Relaxed structures from a DFT study of interstitial Si in SiC (P63mc); 4H polytype

They can include metastable forms, forms that only their symmetry keeps from distorting, and reference structures, such as a clean host or a free molecule. Many lattices were held, and may come from another functional. Learned potentials proposed many of the starting structures, and made any amorphous part.

A supercell with the defect (48 C and 49 Si atoms), relaxed in r2SCAN:
97
Lattice="9.2337 5.3311 0 -9.2337 5.3311 0 0 5.3311 10.0772" pbc="T T T"
Si -6.158 5.332 0.004
Si -3.108 5.31 0.014
Si 0.001 5.307 0.013
Si 3.11 5.31 0.015
Si 6.159 5.332 0.002
Si -4.621 7.987 0.006
Si 4.624 7.987 0.006
Si -1.607 7.965 0.117
Si 1.611 7.965 0.118
C -1.54 2.665 1.876
C 1.538 2.666 1.877
C -6.158 5.336 1.891
C -3.104 5.332 1.888
C -0.001 5.339 1.891
C 3.105 5.33 1.889
C 6.158 5.335 1.889
C -4.621 7.995 1.896
C 4.62 7.996 1.896
C 0 10.652 1.877
C -1.576 7.988 1.952
C 1.577 7.987 1.953
Si 0 1.765 2.497
Si -4.625 4.441 2.531
Si 4.627 4.44 2.53
Si -1.558 4.452 2.49
Si 1.558 4.452 2.492
Si -6.16 7.112 2.525
Si 0.001 7.129 2.514
Si 6.159 7.111 2.525
Si -1.546 9.783 2.53
Si 1.547 9.783 2.531
Si -3.106 7.095 2.555
Si 3.108 7.095 2.557
C -1.571 4.493 4.353
C 1.572 4.494 4.355
C -6.17 7.125 4.414
C -3.098 7.113 4.437
C 3.098 7.114 4.438
C 6.168 7.122 4.412
C 0 7.189 4.371
C -4.608 9.78 4.422
C -1.552 9.784 4.41
C 1.552 9.785 4.412
C 4.608 9.78 4.42
C 0 12.397 4.366
Si 0 5.425 4.897
Si -3.092 5.337 5.034
Si 3.091 5.338 5.035
Si -7.747 8.034 4.986
Si -4.637 8.01 5.049
Si -1.556 8.018 5.036
Si 1.555 8.018 5.036
Si 4.636 8.009 5.047
Si 7.747 8.032 4.987
Si -0.001 10.642 5.018
Si -3.075 10.678 5.042
Si 3.072 10.681 5.043
Si 0.001 3.801 6.532
C 0.002 5.55 6.828
C -4.638 7.996 6.937
C -1.567 8.008 6.923
C 1.566 8.01 6.924
C 4.637 7.998 6.935
C -0.004 10.585 6.886
C -6.16 10.662 6.93
C -3.089 10.658 6.927
C 3.082 10.664 6.93
C 6.16 10.658 6.929
C -1.554 13.309 6.924
C 1.554 13.317 6.927
Si -1.559 6.251 7.545
Si 1.558 6.254 7.546
Si -0.002 8.852 7.539
Si -6.158 8.894 7.577
Si -3.096 8.89 7.553
Si 3.092 8.893 7.554
Si 6.157 8.892 7.576
Si -1.516 11.489 7.574
Si 1.509 11.491 7.577
Si -4.614 11.555 7.56
Si 4.61 11.554 7.56
Si 0.002 13.146 8.22
C -1.536 6.203 9.439
C 1.536 6.204 9.44
C 0 8.87 9.441
C -6.156 8.883 9.473
C -3.082 8.873 9.45
C 3.083 8.874 9.451
C 6.158 8.882 9.471
C -4.624 11.547 9.452
C -1.568 11.522 9.488
C 1.568 11.523 9.493
C 4.624 11.548 9.452
C 0.002 14.158 9.67
Si -1.538 7.986 10.066
Si 1.539 7.986 10.067
Si 0.001 15.985 10.069

A supercell with the defect (48 C and 49 Si atoms), relaxed in HSE06:
97
Lattice="9.2337 5.3311 0 -9.2337 5.3311 0 0 5.3311 10.0772" pbc="T T T"
Si -6.158 5.333 0.003
Si -3.108 5.311 0.013
Si 0.001 5.311 0.009
Si 3.11 5.31 0.015
Si 6.16 5.333 0.002
Si -4.621 7.987 0.006
Si 4.624 7.987 0.006
Si -1.608 7.966 0.117
Si 1.612 7.966 0.119
C -1.539 2.665 1.876
C 1.538 2.666 1.877
C -6.158 5.336 1.891
C -3.104 5.332 1.888
C -0.001 5.341 1.89
C 3.105 5.33 1.889
C 6.158 5.335 1.889
C -4.621 7.995 1.897
C 4.62 7.996 1.896
C 0 10.653 1.878
C -1.577 7.988 1.953
C 1.578 7.988 1.954
Si 0 1.765 2.497
Si -4.625 4.44 2.53
Si 4.626 4.44 2.53
Si -1.558 4.452 2.49
Si 1.557 4.452 2.492
Si -6.16 7.112 2.525
Si 0.001 7.13 2.511
Si 6.159 7.111 2.524
Si -1.546 9.783 2.53
Si 1.547 9.783 2.532
Si -3.107 7.094 2.556
Si 3.108 7.094 2.557
C -1.569 4.491 4.355
C 1.57 4.493 4.357
C -6.169 7.124 4.414
C -3.098 7.112 4.438
C 3.098 7.113 4.439
C 6.167 7.121 4.412
C 0 7.193 4.369
C -4.608 9.779 4.422
C -1.553 9.785 4.411
C 1.552 9.786 4.412
C 4.608 9.779 4.42
C 0 12.398 4.368
Si 0 5.429 4.893
Si -3.091 5.336 5.034
Si 3.09 5.337 5.035
Si -7.746 8.032 4.986
Si -4.637 8.009 5.049
Si -1.557 8.018 5.035
Si 1.556 8.018 5.035
Si 4.636 8.008 5.047
Si 7.744 8.03 4.986
Si -0.001 10.642 5.019
Si -3.076 10.678 5.041
Si 3.073 10.68 5.042
Si 0 3.799 6.531
C 0.002 5.549 6.825
C -4.639 7.995 6.938
C -1.568 8.008 6.923
C 1.566 8.01 6.924
C 4.638 7.997 6.935
C -0.003 10.586 6.888
C -6.16 10.661 6.93
C -3.091 10.657 6.927
C 3.084 10.662 6.929
C 6.16 10.657 6.929
C -1.55 13.309 6.927
C 1.55 13.317 6.931
Si -1.559 6.251 7.544
Si 1.558 6.254 7.545
Si -0.002 8.851 7.54
Si -6.16 8.893 7.578
Si -3.097 8.889 7.553
Si 3.093 8.892 7.555
Si 6.159 8.891 7.577
Si -1.52 11.485 7.572
Si 1.513 11.488 7.575
Si -4.615 11.554 7.56
Si 4.611 11.553 7.56
Si 0.002 13.14 8.222
C -1.535 6.204 9.439
C 1.536 6.205 9.44
C 0 8.871 9.441
C -6.156 8.884 9.473
C -3.082 8.874 9.451
C 3.083 8.874 9.452
C 6.157 8.883 9.472
C -4.624 11.548 9.452
C -1.569 11.524 9.486
C 1.57 11.525 9.49
C 4.624 11.548 9.452
C 0.002 14.158 9.67
Si -1.538 7.987 10.066
Si 1.538 7.987 10.066
Si 0.001 15.985 10.069

A supercell with the defect (48 C and 49 Si atoms), relaxed in PBEsol:
97
Lattice="9.2337 5.3311 0 -9.2337 5.3311 0 0 5.3311 10.0772" pbc="T T T"
Si -6.156 5.334 0.003
Si -3.107 5.311 0.013
Si 0.001 5.31 0.008
Si 3.109 5.311 0.015
Si 6.159 5.333 0.001
Si -4.62 7.988 0.005
Si 4.623 7.988 0.005
Si -1.61 7.969 0.116
Si 1.615 7.97 0.118
C -1.54 2.666 1.877
C 1.538 2.667 1.878
C -6.157 5.337 1.891
C -3.104 5.333 1.888
C -0.001 5.342 1.89
C 3.104 5.331 1.889
C 6.157 5.336 1.888
C -4.62 7.996 1.896
C 4.62 7.996 1.895
C 0.001 10.654 1.877
C -1.578 7.99 1.954
C 1.579 7.988 1.956
Si -0.001 1.766 2.498
Si -4.624 4.44 2.53
Si 4.626 4.44 2.53
Si -1.557 4.452 2.491
Si 1.556 4.453 2.493
Si -6.159 7.112 2.524
Si 0.001 7.132 2.509
Si 6.158 7.11 2.523
Si -1.545 9.785 2.53
Si 1.546 9.785 2.532
Si -3.107 7.094 2.558
Si 3.109 7.093 2.56
C -1.566 4.488 4.359
C 1.566 4.491 4.361
C -6.167 7.123 4.414
C -3.097 7.111 4.44
C 3.097 7.111 4.441
C 6.164 7.118 4.411
C 0.001 7.198 4.369
C -4.611 9.778 4.421
C -1.553 9.786 4.411
C 1.553 9.788 4.413
C 4.61 9.777 4.419
C -0.001 12.4 4.371
Si 0 5.435 4.894
Si -3.09 5.334 5.037
Si 3.088 5.335 5.038
Si -7.739 8.027 4.986
Si -1.557 8.02 5.036
Si 1.556 8.02 5.037
Si 4.635 8.008 5.048
Si 7.736 8.025 4.986
Si -0.002 10.643 5.021
Si -3.079 10.675 5.038
Si 3.076 10.679 5.04
Si -4.636 8.009 5.05
Si 0 3.798 6.535
C 0.004 5.555 6.826
C -4.64 7.992 6.937
C -1.568 8.009 6.923
C 1.567 8.012 6.924
C 4.639 7.995 6.934
C -0.004 10.591 6.892
C -6.161 10.659 6.931
C -3.099 10.651 6.922
C 3.091 10.658 6.926
C 6.163 10.655 6.93
C -1.545 13.303 6.927
C 1.544 13.312 6.933
Si -1.56 6.252 7.547
Si 1.56 6.256 7.548
Si -0.003 8.851 7.54
Si -6.163 8.89 7.576
Si -3.1 8.885 7.552
Si 3.095 8.888 7.554
Si 6.162 8.887 7.575
Si -1.537 11.477 7.564
Si 1.528 11.48 7.568
Si -4.618 11.554 7.56
Si 4.615 11.553 7.561
Si 0.003 13.119 8.23
C -1.536 6.205 9.439
C 1.537 6.207 9.44
C -3.081 8.874 9.449
C 0 8.871 9.44
C -6.155 8.886 9.47
C 3.082 8.875 9.45
C 6.157 8.884 9.469
C -4.622 11.549 9.451
C -1.566 11.527 9.479
C 1.567 11.528 9.484
C 4.623 11.549 9.451
C 0.003 14.162 9.67
Si -1.537 7.987 10.066
Si 1.539 7.988 10.067
Si -9.232 10.657 10.068

A supercell with the defect (48 C and 49 Si atoms), relaxed in RPBE:
97
Lattice="9.2337 5.3311 0 -9.2337 5.3311 0 0 5.3311 10.0772" pbc="T T T"
Si -6.157 5.334 0.003
Si -3.108 5.311 0.013
Si 0.001 5.31 0.008
Si 3.111 5.311 0.015
Si 6.159 5.333 0.002
Si -4.62 7.988 0.006
Si 4.623 7.988 0.005
Si -1.609 7.968 0.116
Si 1.614 7.969 0.118
C -1.54 2.666 1.876
C 1.538 2.667 1.877
C -6.157 5.337 1.891
C -3.104 5.333 1.888
C -0.001 5.342 1.89
C 3.105 5.331 1.889
C 6.157 5.336 1.888
C -4.621 7.996 1.896
C 4.62 7.997 1.896
C 0.001 10.654 1.877
C -1.578 7.989 1.954
C 1.579 7.988 1.956
Si 0 1.766 2.498
Si -4.625 4.441 2.531
Si 4.627 4.44 2.531
Si -1.557 4.452 2.49
Si 1.557 4.453 2.491
Si -6.159 7.112 2.525
Si 0.001 7.131 2.511
Si 6.159 7.111 2.524
Si -1.545 9.785 2.53
Si 1.546 9.784 2.531
Si -3.108 7.094 2.558
Si 3.109 7.093 2.559
C -1.569 4.49 4.356
C 1.569 4.492 4.358
C -6.168 7.124 4.414
C -3.098 7.112 4.439
C 3.097 7.112 4.441
C 6.166 7.12 4.412
C 0 7.196 4.37
C -4.609 9.779 4.421
C -1.554 9.786 4.411
C 1.553 9.787 4.412
C 4.609 9.778 4.42
C -0.001 12.398 4.368
Si 0 5.431 4.894
Si -3.091 5.335 5.036
Si 3.089 5.336 5.037
Si -7.742 8.03 4.985
Si -1.557 8.019 5.036
Si 1.556 8.02 5.037
Si 4.635 8.008 5.048
Si 7.74 8.028 4.985
Si -0.002 10.642 5.019
Si -3.077 10.677 5.039
Si 3.075 10.68 5.041
Si -4.636 8.009 5.05
Si 0 3.797 6.534
C 0.003 5.553 6.83
C -4.639 7.993 6.937
C -1.569 8.009 6.923
C 1.567 8.011 6.924
C 4.638 7.996 6.935
C -0.004 10.587 6.889
C -6.161 10.659 6.931
C -3.096 10.654 6.924
C 3.089 10.66 6.927
C 6.161 10.656 6.93
C -1.551 13.304 6.926
C 1.551 13.312 6.931
Si -1.561 6.251 7.547
Si 1.56 6.255 7.548
Si -0.002 8.85 7.54
Si -6.161 8.891 7.576
Si -3.099 8.887 7.553
Si 3.095 8.89 7.554
Si 6.159 8.889 7.576
Si -1.53 11.48 7.567
Si 1.522 11.482 7.57
Si -4.617 11.554 7.56
Si 4.614 11.553 7.561
Si 0.003 13.123 8.23
C -1.537 6.205 9.439
C 1.537 6.206 9.44
C -3.082 8.874 9.449
C 0 8.871 9.44
C -6.155 8.885 9.471
C 3.082 8.875 9.45
C 6.157 8.884 9.469
C -4.623 11.549 9.451
C -1.568 11.525 9.483
C 1.569 11.526 9.487
C 4.623 11.549 9.451
C 0.003 14.165 9.67
Si 0.002 5.327 10.068
Si -1.538 7.987 10.066
Si 1.539 7.988 10.066
